Relaxed surfaces of Dy2Ge2O7 (Fd-3m)

Miller indices refer to the conventional cell with roughly a = 9.9 Å. A slab's termination, or an adsorbate's site, needn't be the most stable one. Unless it was free, the lattice is the bulk crystal's, which may come from another functional.

A (331) slab (20 Dy, 20 Ge and 70 O atoms), relaxed in r2SCAN with the first 43 atoms held:
110
Lattice="7.0071 0 0 3.5035 15.2716 0 0 0 27.1463" pbc="T T F"
Ge 3.504 5.626 11.474
Ge 7.007 5.626 11.474
Dy 5.255 13.262 11.474
Ge 8.759 13.262 11.474
O 5.255 4.887 11.648
O 3.165 12.134 12.088
O 7.346 12.134 12.088
O 1.752 2.475 12.217
O 5.255 2.009 12.327
Dy 3.504 0.804 12.611
Dy 7.007 0.804 12.611
O 3.842 7.156 12.565
O 6.669 7.156 12.565
Ge 5.255 8.44 12.611
Dy 8.759 8.44 12.611
O 3.842 9.723 12.656
O 6.669 9.723 12.656
O 5.255 14.87 12.895
O 8.759 14.404 13.005
O 3.165 4.745 13.134
O 7.346 4.745 13.134
O 5.255 11.992 13.573
Ge 1.752 3.617 13.747
Dy 5.255 3.617 13.747
Ge 3.504 11.253 13.747
Ge 7.007 11.253 13.747
O 8.759 10.513 13.922
O 3.165 2.489 14.361
O 7.346 2.489 14.361
O 5.255 8.102 14.49
O 1.752 7.636 14.6
O 3.165 12.783 14.839
O 7.346 12.783 14.839
O 3.842 0.078 14.929
O 6.669 0.078 14.929
Dy 3.504 6.43 14.884
Dy 7.007 6.43 14.884
Dy 5.255 14.066 14.884
Ge 8.759 14.066 14.884
O 5.255 5.224 15.168
O 1.752 4.759 15.278
O 3.842 10.371 15.407
O 6.669 10.371 15.407
O 1.752 6.143 7.657
O 5.255 6.5 7.764
Dy 3.525 5.035 8.19
Dy 6.985 5.035 8.19
O 5.255 3.671 8.28
O 1.752 3.355 8.459
O 3.75 8.841 8.708
O 6.761 8.841 8.708
O 5.255 0.299 8.759
O 5.255 14.819 8.998
Dy 8.759 7.744 9.102
Ge 5.255 7.795 9.094
Ge 3.51 0.088 9.39
Ge 7.001 0.088 9.39
O 3.816 6.502 9.874
O 6.695 6.502 9.874
O 5.255 11.767 9.996
O 8.759 12.195 9.974
O 3.241 1.616 10.219
O 7.27 1.616 10.219
Ge 1.752 2.986 10.205
Dy 5.255 3.005 10.259
Dy 3.536 10.494 10.286
Dy 6.975 10.494 10.286
O 3.202 4.1 10.446
O 7.308 4.1 10.446
O 8.759 9.296 10.669
O 5.255 8.799 10.776
O 7.269 14.429 10.881
O 10.249 14.429 10.881
O 1.752 6.335 11.375
O 5.255 2.404 15.848
Ge 5.255 9.312 15.915
Dy 8.759 9.421 15.888
Ge 3.526 1.615 16.038
Ge 6.985 1.615 16.038
O 1.752 0.907 16.234
O 3.8 8.107 16.581
O 6.71 8.107 16.581
O 8.759 13.616 16.744
Ge 1.752 4.352 17.002
O 5.255 13.352 17.019
O 3.159 3.203 17.108
O 7.351 3.203 17.108
Dy 5.255 4.318 17.213
O 3.129 5.62 17.392
O 7.382 5.62 17.392
O 5.255 10.332 17.502
O 3.892 0.747 17.63
O 6.619 0.747 17.63
O 8.759 10.737 17.644
Dy 3.5 12.136 17.575
Dy 7.011 12.136 17.575
Ge 3.593 7.259 18.147
Ge 6.918 7.259 18.147
Ge 8.759 14.793 18.119
Dy 5.255 15.082 18.246
O 5.255 6.393 18.324
O 8.759 7.758 18.377
O 3.205 13.929 18.902
O 7.306 13.929 18.902
Ge 5.255 9.896 19.266
O 3.885 8.501 19.42
O 6.625 8.501 19.42
Dy 8.759 9.733 19.513
O 3.796 10.957 19.584
O 6.715 10.957 19.584

A (211) slab (24 Dy, 24 Ge and 84 O atoms), relaxed in r2SCAN:
132
Lattice="7.0071 0 0 0 17.1637 0 0 0 27.4766" pbc="T T F"
O 0.036 1.136 7.102
O 3.122 14.397 7.59
O 0.52 15.165 7.706
Dy 6.804 8.81 7.814
Ge 6.915 16.796 7.913
O 5.534 6.957 7.989
O 0.411 10.827 7.952
O 5.247 3.861 8.135
O 5.269 16.388 8.347
O 1.766 3.626 8.492
O 1.508 7.794 8.455
Dy 5.069 14.165 8.507
Ge 1.828 14.296 8.737
Dy 6.955 2.518 8.792
Ge 5.342 5.455 8.817
Dy 1.764 5.694 8.938
O 5.229 11.86 9.151
O 0.422 13.275 9.396
O 0.363 0.305 9.555
O 3.171 0.558 9.588
Ge 0.057 11.474 9.572
Dy 3.378 2.739 9.684
O 3.843 5.434 9.797
O 3.153 13.195 9.751
O 6.773 5.33 9.885
O 6.631 9.424 9.912
O 3.962 9.6 9.976
Ge 3.661 11.461 9.985
O 1.853 10.937 10.292
O 1.862 15.294 10.289
O 5.389 2.169 10.447
Dy 1.922 8.638 10.499
Dy 5.135 17.123 10.514
O 5.285 14.894 10.591
Ge 1.829 0.04 10.735
Ge 5.309 8.686 10.915
O 1.734 1.894 11.11
O 1.828 6.191 11.112
O 3.923 7.589 11.443
O 6.667 7.552 11.529
O 6.751 11.802 11.487
Ge 3.579 5.709 11.724
O 3.908 11.836 11.717
Dy 0.066 14.386 11.73
O 3.227 3.867 11.79
Ge 0.065 5.702 11.76
Dy 3.566 14.345 11.79
O 3.226 16.677 11.944
O 0.473 16.658 11.954
O 0.416 3.934 12.06
O 5.307 5.287 12.28
O 5.35 9.582 12.46
Dy 5.451 2.795 12.565
O 1.829 9.261 12.632
Ge 1.82 2.852 12.685
Dy 1.756 11.454 12.725
Ge 5.372 11.492 12.807
O 1.791 13.603 12.819
O 5.347 0.435 13.067
O 5.415 13.318 13.135
O 0.43 1.866 13.522
O 3.239 1.874 13.484
O 0.439 6.211 13.501
O 3.264 6.162 13.512
Ge 3.593 0.019 13.744
Dy 0.079 8.509 13.686
Ge 0.089 17.145 13.733
Dy 3.583 8.655 13.791
O 3.942 10.952 13.976
O 6.768 11.002 13.964
O 3.933 15.298 13.954
O 6.743 15.29 13.992
O 1.912 3.845 14.342
O 1.843 16.729 14.41
O 5.295 3.56 14.658
Ge 1.869 5.672 14.669
Dy 5.26 5.71 14.752
O 5.333 7.902 14.845
Ge 5.324 14.312 14.791
Dy 1.947 14.369 14.911
O 1.846 7.581 15.016
O 1.803 11.876 15.196
O 3.919 13.23 15.416
O 3.977 0.506 15.523
O 6.729 0.487 15.533
Dy 0.062 2.818 15.686
Dy 3.57 2.778 15.747
Ge 3.569 11.462 15.717
O 6.73 13.296 15.687
O 0.404 5.328 15.759
Ge 0.075 11.455 15.753
O 3.164 9.612 15.948
O 3.248 5.362 15.989
O 0.419 9.574 16.034
O 5.331 10.973 16.365
O 5.237 15.27 16.367
Ge 1.805 8.477 16.562
Ge 5.332 17.124 16.741
O 1.781 2.27 16.886
Dy 1.631 0.041 16.963
Dy 5.425 8.526 16.978
O 1.886 14.995 17.03
O 5.366 1.869 17.187
O 5.357 6.226 17.184
Ge 0.157 5.703 17.492
O 0.458 7.564 17.501
O 3.127 7.739 17.565
O 3.269 11.834 17.591
O 6.656 3.969 17.726
O 0.34 11.73 17.679
Dy 6.881 14.424 17.793
Ge 3.56 5.689 17.905
O 6.674 16.606 17.889
O 3.866 16.859 17.921
O 3.926 3.888 18.08
O 1.725 5.304 18.326
Dy 5.268 11.47 18.539
Ge 5.331 2.868 18.74
Ge 1.838 11.709 18.66
Dy 3.451 14.646 18.685
Dy 1.566 2.999 18.97
O 5.012 9.37 19.022
O 5.269 13.538 18.985
O 1.765 0.776 19.13
O 1.744 13.303 19.342
O 3.914 6.336 19.524
O 2.031 10.206 19.488
Ge 3.412 0.368 19.563
Dy 3.301 8.354 19.663
O 4.024 1.998 19.771
O 6.625 2.767 19.887
O 3.539 16.028 20.374

A (331) slab (20 Dy, 20 Ge and 70 O atoms), relaxed in r2SCAN with the first 44 atoms held:
110
Lattice="7.0071 0 0 3.5035 15.2716 0 0 0 26.5779" pbc="T T F"
O 1.752 6.366 11.3
Ge 3.504 5.626 11.474
Ge 7.007 5.626 11.474
Dy 5.255 13.262 11.474
Ge 8.759 13.262 11.474
O 5.255 4.887 11.648
O 3.165 12.134 12.088
O 7.346 12.134 12.088
O 1.752 2.475 12.217
O 5.255 2.009 12.327
Dy 3.504 0.804 12.611
Dy 7.007 0.804 12.611
O 3.842 7.156 12.565
O 6.669 7.156 12.565
Ge 5.255 8.44 12.611
Dy 8.759 8.44 12.611
O 3.842 9.723 12.656
O 6.669 9.723 12.656
O 5.255 14.87 12.895
O 8.759 14.404 13.005
O 3.165 4.745 13.134
O 7.346 4.745 13.134
O 5.255 11.992 13.573
Ge 1.752 3.617 13.747
Dy 5.255 3.617 13.747
Ge 3.504 11.253 13.747
Ge 7.007 11.253 13.747
O 8.759 10.513 13.922
O 3.165 2.489 14.361
O 7.346 2.489 14.361
O 5.255 8.102 14.49
O 1.752 7.636 14.6
O 3.165 12.783 14.839
O 7.346 12.783 14.839
O 3.842 0.078 14.929
O 6.669 0.078 14.929
Dy 3.504 6.43 14.884
Dy 7.007 6.43 14.884
Dy 5.255 14.066 14.884
Ge 8.759 14.066 14.884
O 5.255 5.224 15.168
O 1.752 4.759 15.278
O 3.842 10.371 15.407
O 6.669 10.371 15.407
O 1.752 6.063 7.655
O 5.255 6.383 7.75
O 3.216 11.555 7.914
O 7.294 11.555 7.914
Dy 5.255 12.736 7.964
O 7.358 14.005 8.065
O 10.159 14.005 8.065
O 5.255 3.617 8.233
Dy 3.501 4.905 8.21
Dy 7.01 4.905 8.21
Ge 8.759 12.599 8.197
O 1.752 3.31 8.448
O 3.774 8.699 8.657
O 6.737 8.699 8.657
Dy 1.752 7.631 9.1
Ge 5.255 7.65 9.098
O 5.255 0.739 9.201
O 5.255 14.65 9.275
Ge 7.096 15.243 9.344
Ge 10.421 15.243 9.344
O 3.834 6.47 9.858
O 6.677 6.47 9.858
O 5.255 11.802 9.866
O 8.759 12.216 9.969
Dy 3.532 10.402 10.055
Dy 6.978 10.402 10.055
O 0.359 1.528 10.225
O 3.145 1.528 10.225
Dy 5.255 2.817 10.191
Ge 1.752 2.866 10.213
O 3.194 4.071 10.436
O 7.317 4.071 10.436
O 8.759 9.303 10.602
O 5.255 8.8 10.735
O 7.318 14.387 10.929
O 10.2 14.387 10.929
O 5.255 2.384 15.876
Dy 8.759 9.438 15.933
Ge 3.515 1.559 16.042
Ge 6.995 1.559 16.042
Ge 5.255 9.4 16.045
O 1.752 0.886 16.242
O 3.743 8.123 16.68
O 6.768 8.123 16.68
O 8.759 13.644 16.677
O 5.255 13.38 16.937
Ge 1.752 4.272 16.97
O 3.157 3.154 17.115
O 7.354 3.154 17.115
Dy 5.255 4.19 17.156
O 3.186 5.559 17.346
O 7.325 5.559 17.346
Dy 3.494 12.066 17.252
Dy 7.017 12.066 17.252
O 5.255 10.507 17.528
O 8.759 10.84 17.519
O 3.893 0.701 17.647
O 6.618 0.701 17.647
Ge 8.759 14.701 18.125
Ge 3.479 7.156 18.156
Ge 7.032 7.156 18.156
Dy 5.255 14.992 18.254
O 5.255 6.746 18.701
O 1.752 7.55 18.732
O 3.227 13.797 18.828
O 7.284 13.797 18.828

A (110) slab (12 Dy, 12 Ge and 42 O atoms), relaxed in r2SCAN with the first 22 atoms held:
66
Lattice="7.0071 0 0 0 9.9095 0 0 0 24.4373" pbc="T T F"
O 0.338 1.239 11.174
O 3.165 1.239 11.174
O 3.842 8.671 11.174
O 6.669 8.671 11.174
Ge 1.752 2.477 11.512
Dy 5.255 2.477 11.512
Dy 1.752 7.432 11.512
Ge 5.255 7.432 11.512
O 0.338 3.716 11.851
O 3.165 3.716 11.851
O 3.842 6.193 11.851
O 6.669 6.193 11.851
Dy 0 0 13.264
Dy 3.504 0 13.264
O 5.255 1.239 13.264
O 1.752 1.717 13.264
O 5.255 4.195 13.264
Ge 0 4.955 13.264
Ge 3.504 4.955 13.264
O 1.752 5.715 13.264
O 5.255 8.192 13.264
O 1.752 8.671 13.264
O 0.3 3.518 7.648
O 3.203 3.518 7.648
O 3.804 6.391 7.648
O 6.707 6.391 7.648
Dy 5.255 2.256 8.003
Dy 1.752 7.654 8.003
Ge 1.752 2.508 8.2
Ge 5.255 7.401 8.2
O 0.391 1.219 8.384
O 3.112 1.219 8.384
O 3.895 8.69 8.384
O 6.616 8.69 8.384
Dy 0 4.955 9.409
Dy 3.504 4.955 9.409
O 5.255 3.621 9.619
O 1.752 6.288 9.619
Ge 0 0 9.731
Ge 3.504 0 9.731
O 5.255 0.786 9.766
O 1.752 3.314 9.824
O 5.255 6.595 9.824
O 1.752 9.124 9.766
O 0.311 3.735 14.664
O 3.192 3.735 14.664
O 3.815 6.174 14.664
O 6.696 6.174 14.664
Dy 5.255 2.628 15.002
Dy 1.752 7.282 15.002
Ge 1.752 2.597 15.059
Ge 5.255 7.313 15.059
O 0.255 1.3 15.384
O 3.249 1.3 15.384
O 3.758 8.609 15.384
O 6.753 8.609 15.384
Ge 0 0 16.578
Ge 3.504 0 16.578
O 1.752 3.35 16.722
Dy 0 4.955 16.655
Dy 3.504 4.955 16.655
O 5.255 6.56 16.722
O 5.255 3.684 16.853
O 1.752 6.226 16.853
O 5.255 0.349 17.143
O 1.752 9.56 17.143

A (111) slab (8 Dy, 8 Ge and 28 O atoms), relaxed in r2SCAN with the first 18 atoms held:
44
Lattice="7.0071 0 0 -3.5035 6.0683 0 0 0 25.3522" pbc="T T F"
O 1.752 0.621 11.083
O -0.338 4.241 11.083
O 3.842 4.241 11.083
Ge 0 0 11.522
Ge 3.504 0 11.522
Ge -1.752 3.034 11.522
Dy 1.752 3.034 11.522
O -0.338 1.827 11.961
O 3.842 1.827 11.961
O 1.752 5.448 11.961
O -1.752 3.425 13.391
O -3.165 5.873 13.391
O -0.338 5.873 13.391
O 1.752 3.034 13.668
Dy 0 2.023 14.383
Dy 3.504 2.023 14.383
Ge -1.752 5.057 14.383
Dy 1.752 5.057 14.383
O -0.265 1.87 7.81
O 3.768 1.87 7.81
O 1.752 5.363 7.81
O -1.752 5.057 7.869
Dy 1.752 0.988 8.6
Ge 5.255 1.011 8.587
Dy -0.02 4.057 8.6
Dy 3.524 4.057 8.6
O 1.752 3.034 9.444
O 3.844 0.197 9.73
O 6.667 0.197 9.73
O 5.255 2.641 9.73
O 1.752 0.644 15.416
O 5.255 1.011 15.379
O -0.318 4.229 15.416
O 3.822 4.229 15.416
O 0.352 2.226 17.15
O 3.152 2.226 17.15
O 1.752 4.651 17.15
Ge 1.752 0.927 17.22
Ge -0.073 4.087 17.22
Ge 3.576 4.087 17.22
Dy 5.255 1.011 17.492
O -1.752 3.435 17.769
O -3.156 5.868 17.769
O -0.348 5.868 17.769
